Relaxed structures: Fm-3m Cu(111) on R3c LiTaO3(11-20)

15 cells of Cu(111) on 2 of LiTaO3(11-20), with [01-1] along [2-201]; the film is strained by +0.4% and −2.3% in the plane and +0.6% along its normal. The learned potential PET-MAD placed the film on the substrate, for up to three pairs of terminations. DFT then relaxed up to 6 Å on each side of the interface, with the rest of the substrate held and the rest of the film rigid, and the same atoms of each slab alone.

The strained slab of Fm-3m Cu(111) alone (Cu90), relaxed in r2SCAN+rVV10:
90
Lattice="0.6605 7.4462 0 -10.9072 0 0 0 0 24" pbc="T T F"
Cu -5.99 0.15 6.865
Cu -10.309 0.646 6.865
Cu -3.721 1.142 6.865
Cu -8.04 1.639 6.865
Cu -1.451 2.135 6.865
Cu -5.77 2.632 6.865
Cu -10.089 3.128 6.865
Cu -3.501 3.624 6.865
Cu -7.819 4.121 6.865
Cu -1.231 4.617 6.865
Cu -5.55 5.114 6.865
Cu -9.869 5.61 6.865
Cu -3.28 6.106 6.865
Cu -7.599 6.603 6.865
Cu -1.011 7.099 6.865
Cu -7.413 0.344 8.908
Cu -0.825 0.84 8.908
Cu -5.144 1.337 8.908
Cu -9.463 1.833 8.908
Cu -2.874 2.329 8.908
Cu -7.193 2.826 8.908
Cu -0.605 3.322 8.908
Cu -4.923 3.819 8.908
Cu -9.242 4.315 8.908
Cu -2.654 4.811 8.909
Cu -6.973 5.308 8.908
Cu -0.385 5.804 8.908
Cu -4.703 6.301 8.908
Cu -9.022 6.797 8.908
Cu -2.434 7.293 8.908
Cu -4.552 0.035 10.966
Cu -8.871 0.532 10.966
Cu -2.283 1.028 10.966
Cu -6.601 1.525 10.966
Cu -0.013 2.021 10.966
Cu -4.332 2.517 10.966
Cu -8.651 3.014 10.966
Cu -2.062 3.51 10.966
Cu -6.381 4.007 10.966
Cu 0.207 4.503 10.966
Cu -4.112 4.999 10.967
Cu -8.431 5.496 10.966
Cu -1.842 5.992 10.966
Cu -6.161 6.489 10.967
Cu 0.427 6.985 10.966
Cu -5.966 0.236 13.023
Cu -10.285 0.733 13.023
Cu -3.696 1.229 13.023
Cu -8.015 1.725 13.023
Cu -1.427 2.222 13.023
Cu -5.746 2.718 13.023
Cu -10.065 3.215 13.023
Cu -3.476 3.711 13.023
Cu -7.795 4.207 13.023
Cu -1.207 4.704 13.023
Cu -5.525 5.2 13.023
Cu -9.844 5.697 13.023
Cu -3.256 6.193 13.023
Cu -7.575 6.689 13.023
Cu -0.987 7.186 13.023
Cu -7.396 0.425 15.066
Cu -0.808 0.921 15.066
Cu -5.126 1.417 15.066
Cu -9.445 1.914 15.066
Cu -2.857 2.41 15.066
Cu -7.176 2.907 15.066
Cu -0.587 3.403 15.066
Cu -4.906 3.9 15.066
Cu -9.225 4.396 15.066
Cu -2.637 4.892 15.066
Cu -6.956 5.389 15.066
Cu -0.367 5.885 15.066
Cu -4.686 6.381 15.066
Cu -9.005 6.878 15.066
Cu -2.417 7.374 15.066
Cu -4.51 0.111 17.106
Cu -8.829 0.608 17.106
Cu -2.24 1.104 17.106
Cu -6.559 1.601 17.106
Cu 0.029 2.097 17.106
Cu -4.29 2.593 17.106
Cu -8.609 3.09 17.106
Cu -2.02 3.586 17.106
Cu -6.339 4.083 17.106
Cu 0.249 4.579 17.106
Cu -4.07 5.076 17.106
Cu -8.389 5.572 17.106
Cu -1.8 6.068 17.106
Cu -6.119 6.565 17.106
Cu 0.469 7.061 17.106

The interface (Cu90Li32O96Ta32), relaxed in r2SCAN+rVV10:
250
Lattice="0.6605 7.4462 0 -10.9072 0 0 0 0 46.08" pbc="T T F"
O -9.179 5.272 6.84
O -3.725 5.272 6.84
O -9.509 1.202 7.332
O -4.055 1.202 7.332
O -5.874 3.453 7.554
O -0.421 3.453 7.554
Ta -5.029 5.208 8.011
Ta 0.425 5.208 8.011
O -5.58 7.134 8.147
O -0.127 7.134 8.147
Ta -5.529 1.623 8.218
Ta -0.075 1.623 8.218
Li -8.206 0.148 8.25
Li -2.752 0.148 8.25
Li -7.785 3.708 8.29
Li -2.331 3.708 8.29
O -7.508 1.908 9.141
O -2.054 1.908 9.141
O -9.341 4.666 9.383
O -3.888 4.666 9.383
O -6.608 4.86 9.697
O -1.155 4.86 9.697
O -10.251 1.926 9.909
O -4.797 1.926 9.909
O -8.163 7.153 10.145
O -2.709 7.153 10.145
Ta -8.343 1.626 10.802
Ta -2.889 1.626 10.802
Li -5.148 3.82 10.765
Li 0.305 3.82 10.765
Ta -8.012 5.355 10.809
Ta -2.559 5.355 10.809
Li -10.757 0.046 10.985
Li -5.304 0.046 10.985
O -8.359 3.41 11.455
O -2.906 3.41 11.455
O -9.876 5.703 11.746
O -4.422 5.703 11.746
O -6.853 0.999 11.803
O -1.4 0.999 11.803
O -9.596 1.03 12.37
O -4.142 1.03 12.37
O -7.136 5.703 12.46
O -1.682 5.703 12.46
O -5.669 3.431 12.726
O -0.215 3.431 12.726
Li -8.147 0.021 13.379
Li -2.694 0.021 13.379
Ta -5.65 1.629 13.379
Ta -0.197 1.629 13.379
Li -7.817 3.744 13.379
Li -2.363 3.744 13.379
Ta -5.32 5.352 13.379
Ta 0.133 5.352 13.379
O -5.338 7.154 14.032
O 0.115 7.154 14.032
O -7.463 1.983 14.288
O -2.01 1.983 14.288
O -9.247 4.754 14.373
O -3.794 4.754 14.373
O -6.521 4.754 14.941
O -1.067 4.754 14.941
O -10.19 1.983 15.027
O -4.737 1.983 15.027
O -8.065 7.154 15.282
O -2.612 7.154 15.282
Li -10.874 0.021 15.935
Li -5.42 0.021 15.935
Ta -8.377 1.629 15.935
Ta -2.924 1.629 15.935
Li -10.544 3.744 15.935
Li -5.09 3.744 15.935
Ta -8.047 5.352 15.935
Ta -2.593 5.352 15.935
O -8.396 3.431 16.589
O -2.942 3.431 16.589
O -9.86 5.706 16.844
O -4.406 5.706 16.844
O -6.851 1.031 16.93
O -1.397 1.031 16.93
O -9.578 1.031 17.497
O -4.124 1.031 17.497
O -7.133 5.706 17.583
O -1.679 5.706 17.583
O -5.669 3.431 17.838
O -0.215 3.431 17.838
Li -8.147 0.021 18.492
Li -2.694 0.021 18.492
Ta -5.65 1.629 18.492
Ta -0.197 1.629 18.492
Li -7.817 3.744 18.492
Li -2.363 3.744 18.492
Ta -5.32 5.352 18.492
Ta 0.133 5.352 18.492
O -5.338 7.154 19.145
O 0.115 7.154 19.145
O -7.463 1.983 19.4
O -2.01 1.983 19.4
O -9.247 4.754 19.486
O -3.794 4.754 19.486
O -10.19 1.983 20.14
O -4.737 1.983 20.14
O -6.521 4.754 20.054
O -1.067 4.754 20.054
O -8.065 7.154 20.395
O -2.612 7.154 20.395
Li -10.874 0.021 21.048
Li -5.42 0.021 21.048
Ta -8.377 1.629 21.048
Ta -2.924 1.629 21.048
Li -10.544 3.744 21.048
Li -5.09 3.744 21.048
Ta -8.047 5.352 21.048
Ta -2.593 5.352 21.048
O -8.396 3.431 21.702
O -2.942 3.431 21.702
O -1.412 1.019 22.036
O -9.862 5.686 21.971
O -4.405 5.726 21.965
O -6.862 1.047 22.058
O -9.59 1.001 22.618
O -4.143 1.027 22.634
O -7.152 5.697 22.703
O -1.701 5.728 22.682
O -0.165 3.396 22.919
O -5.626 3.446 22.989
Li -8.12 0.025 23.523
Li -2.687 0.038 23.6
Ta -5.641 1.648 23.624
Ta -0.202 1.623 23.601
Li -7.852 3.793 23.591
Ta 0.097 5.342 23.603
Ta -5.273 5.395 23.616
Li -2.451 3.79 23.706
O 0.025 7.135 24.262
O -5.444 7.187 24.285
O -2.082 1.936 24.467
O -7.544 1.981 24.504
O -9.328 4.85 24.724
O -3.837 4.959 24.73
O -1.16 4.585 25.001
O -6.534 4.694 25.118
O -10.254 1.962 25.265
O -4.8 1.97 25.301
O -8.308 7.136 25.836
O -2.784 7.193 25.833
Ta -8.387 1.607 26.14
Li 0.325 3.712 26.079
Li -4.939 3.768 26.091
Li -5.454 0.196 26.16
Ta -2.849 1.687 26.182
Ta -7.922 5.266 26.198
Li 0.461 7.358 26.219
Ta -2.284 5.416 26.359
O -2.984 3.532 26.681
O -8.545 3.469 26.782
O -1.313 1.237 27.042
O -6.895 1.095 27.071
O -0.637 5.858 27.083
O -6.74 5.559 27.626
Cu -4.157 0.263 28.907
Cu -6.236 1.738 28.898
Cu -3.71 5.251 28.928
Cu -1.918 1.253 28.975
Cu -10.564 2.24 29.025
Cu -3.981 2.719 28.955
Cu -8.34 3.252 28.999
Cu -5.972 4.192 29.005
Cu -1.47 6.203 28.96
Cu -5.752 6.713 29.017
Cu -8.564 0.79 29.055
Cu -1.713 3.728 29.082
Cu -10.363 4.728 29.054
Cu -8.149 5.763 29.076
Cu -10.089 7.223 29.099
Cu -5.63 0.449 31.003
Cu -3.352 1.442 31.007
Cu -7.665 1.95 31.034
Cu -5.427 2.925 30.993
Cu -5.188 5.415 31.046
Cu -2.923 6.413 31.017
Cu -0.673 7.397 31.044
Cu -9.95 0.953 31.102
Cu -1.1 2.43 31.053
Cu -9.735 3.432 31.061
Cu -3.171 3.928 31.051
Cu -7.459 4.421 31.058
Cu -0.898 4.929 31.076
Cu -9.513 5.905 31.091
Cu -7.225 6.912 31.078
Cu -2.792 0.148 33.107
Cu -7.092 0.65 33.12
Cu -0.517 1.135 33.116
Cu -4.829 1.635 33.07
Cu -9.14 2.131 33.114
Cu -2.563 2.623 33.105
Cu -6.869 3.12 33.114
Cu -0.293 3.618 33.115
Cu -4.619 4.11 33.101
Cu -8.927 4.606 33.127
Cu -2.35 5.109 33.112
Cu -6.656 5.6 33.122
Cu -0.076 6.102 33.122
Cu -4.388 6.598 33.097
Cu -8.704 7.091 33.127
Cu -4.21 0.339 35.172
Cu -8.529 0.835 35.172
Cu -1.941 1.332 35.172
Cu -6.26 1.828 35.172
Cu -10.578 2.325 35.172
Cu -3.99 2.821 35.172
Cu -8.309 3.317 35.172
Cu -1.72 3.814 35.172
Cu -6.039 4.31 35.172
Cu -10.358 4.807 35.172
Cu -3.77 5.303 35.172
Cu -8.089 5.8 35.172
Cu -1.5 6.296 35.172
Cu -5.819 6.792 35.172
Cu -10.138 7.289 35.172
Cu -1.321 0.031 37.215
Cu -5.64 0.528 37.215
Cu -9.959 1.024 37.215
Cu -3.371 1.52 37.215
Cu -7.69 2.017 37.215
Cu -1.101 2.513 37.215
Cu -5.42 3.01 37.215
Cu -9.739 3.506 37.215
Cu -3.151 4.002 37.215
Cu -7.469 4.499 37.215
Cu -0.881 4.995 37.215
Cu -5.2 5.492 37.215
Cu -9.519 5.988 37.215
Cu -2.93 6.484 37.215
Cu -7.249 6.981 37.215
Cu -2.754 0.214 39.255
Cu -7.073 0.711 39.255
Cu -0.485 1.207 39.255
Cu -4.804 1.704 39.255
Cu -9.123 2.2 39.255
Cu -2.534 2.696 39.255
Cu -6.853 3.193 39.255
Cu -0.265 3.689 39.255
Cu -4.583 4.186 39.255
Cu -8.902 4.682 39.255
Cu -2.314 5.179 39.255
Cu -6.633 5.675 39.255
Cu -0.044 6.171 39.255
Cu -4.363 6.668 39.255
Cu -8.682 7.164 39.255
